Relaxed surfaces of MgBe3Te4 (I-42m)

Miller indices refer to the conventional cell with roughly a = 5.9 Å, c = 11.7 Å. A slab's termination, or an adsorbate's site, needn't be the most stable one. Unless it was free, the lattice is the bulk crystal's, which may come from another functional.

A (102) slab (15 Be, 5 Mg and 20 Te atoms), relaxed in r2SCAN:
40
Lattice="5.8813 0 0 0 16.5595 0 0 0 22.9044" pbc="T T F"
Te 1.834 8.281 6.987
Te 1.246 4.373 7.176
Te 1.402 16.228 7.178
Te 1.459 12.275 7.38
Mg 2.579 2.058 7.644
Be 2.64 6.198 7.823
Be 2.68 10.309 7.884
Be 2.624 14.303 7.883
Mg 0.18 8.224 9.212
Te 4.61 14.406 9.221
Be 0.101 4.072 9.34
Be 0.112 16.468 9.26
Te 4.636 1.98 9.413
Te 4.413 6.01 9.429
Be 0.067 12.327 9.414
Te 4.398 10.412 9.501
Be 3.031 1.987 11.342
Te 1.654 4.064 11.314
Te 1.417 0.063 11.372
Be 3.024 6.115 11.452
Te 1.417 12.168 11.533
Mg 3.016 14.395 11.452
Te 1.654 8.167 11.59
Be 3.031 10.243 11.562
Te 4.398 1.818 13.403
Te 4.413 6.221 13.475
Te 4.636 10.251 13.491
Be 0.067 16.463 13.49
Be 0.101 8.158 13.564
Be 0.112 12.322 13.645
Mg 0.18 4.007 13.692
Te 4.61 14.384 13.683
Be 2.68 1.921 15.02
Be 2.624 14.487 15.022
Be 2.64 6.033 15.081
Mg 2.579 10.173 15.261
Te 1.459 16.515 15.524
Te 1.246 7.858 15.729
Te 1.402 12.562 15.727
Te 1.834 3.95 15.917

A (110) slab (9 Be, 3 Mg and 12 Te atoms), relaxed in r2SCAN with the first 8 atoms held:
24
Lattice="7.1595 0 0 -2.3282 6.7704 0 0 0 24.8886" pbc="T T F"
Be 0 0 11.319
Te -0.155 2.454 11.319
Mg 2.416 3.385 11.319
Te 2.46 6.119 11.319
Te -1.065 5.869 13.226
Be 3.58 0 13.398
Be -1.164 3.385 13.398
Te 3.678 2.484 13.57
Te -0.061 2.833 7.076
Te 2.133 5.907 7.076
Mg 6.877 0.202 7.548
Be 2.068 3.633 7.671
Te 3.672 2.489 9.015
Be -1.149 3.373 9.209
Be 1.268 6.76 9.209
Te -1.043 5.853 9.431
Te 0.067 2.684 15.429
Te 2.315 5.835 15.429
Be 2.438 3.369 15.541
Mg -2.237 6.705 15.617
Be 3.271 0.176 17.048
Be 5.729 3.62 17.048
Te 3.597 2.542 17.566
Te -1.001 5.823 17.93

A (103) slab (24 Be, 8 Mg and 32 Te atoms), relaxed in r2SCAN with the first 22 atoms held:
64
Lattice="10.9745 0 0 3.1519 11.3325 0 0 0 27.287" pbc="T T F"
Te 1.548 0.97 11.472
Te 3.124 6.636 11.472
Be 4.671 4.806 12.023
Be 6.247 10.472 12.023
Te 6.94 5.574 12.574
Te 8.516 11.241 12.574
Be 8.582 3.718 12.833
Be 10.158 9.384 12.833
Te 10.816 4.748 13.226
Te 12.392 10.415 13.226
Mg 1.519 2.63 13.644
Mg 3.095 8.296 13.644
Te 4.049 3.578 14.061
Te 5.625 9.245 14.061
Be 5.43 1.542 14.454
Be 7.006 7.208 14.454
Te 7.795 2.284 14.713
Te 9.371 7.951 14.713
Be 9.341 0.454 15.264
Be 10.917 6.12 15.264
Te 0.637 1.223 15.815
Te 2.213 6.889 15.815
Te 2.627 0.891 7.473
Te 4.094 6.935 7.495
Mg 4.558 9.755 7.685
Te 7.86 5.224 8.015
Te 9.513 10.883 8.076
Be 5.504 5.188 8.428
Be 7.217 10.689 8.55
Te 11.703 4.369 9.115
Be 9.399 3.843 9.228
Be 10.938 9.445 9.255
Te 13.25 10.025 9.293
Be 2.18 2.392 9.502
Be 3.727 8.004 9.619
Te 4.518 3.47 9.899
Te 6.196 9.035 10.062
Mg 6.212 1.293 10.265
Mg 7.859 6.816 10.255
Te 8.746 2.235 10.852
Te 10.343 7.849 10.872
Be 11.778 5.788 11.134
Be 10.196 0.247 11.233
Be 5.398 10.726 16.057
Be 3.766 4.971 16.152
Te 4.498 0.356 16.423
Te 6.08 5.995 16.429
Mg 7.777 3.893 17.028
Mg 9.232 9.506 17.024
Te 11.811 10.522 17.227
Te 10.343 4.907 17.382
Be 2.438 8.349 17.682
Be 0.802 2.777 17.778
Be 4.729 2.102 18.008
Te 4.733 9.33 18.015
Be 6.445 7.636 18.082
Te 3.048 3.733 18.16
Be 8.607 1.146 18.731
Be 10.425 6.87 18.863
Te 6.74 2.491 19.193
Te 8.424 8.129 19.284
Mg 13.593 10.309 19.589
Te 10.637 1.719 19.808
Te 12.524 7.646 19.802
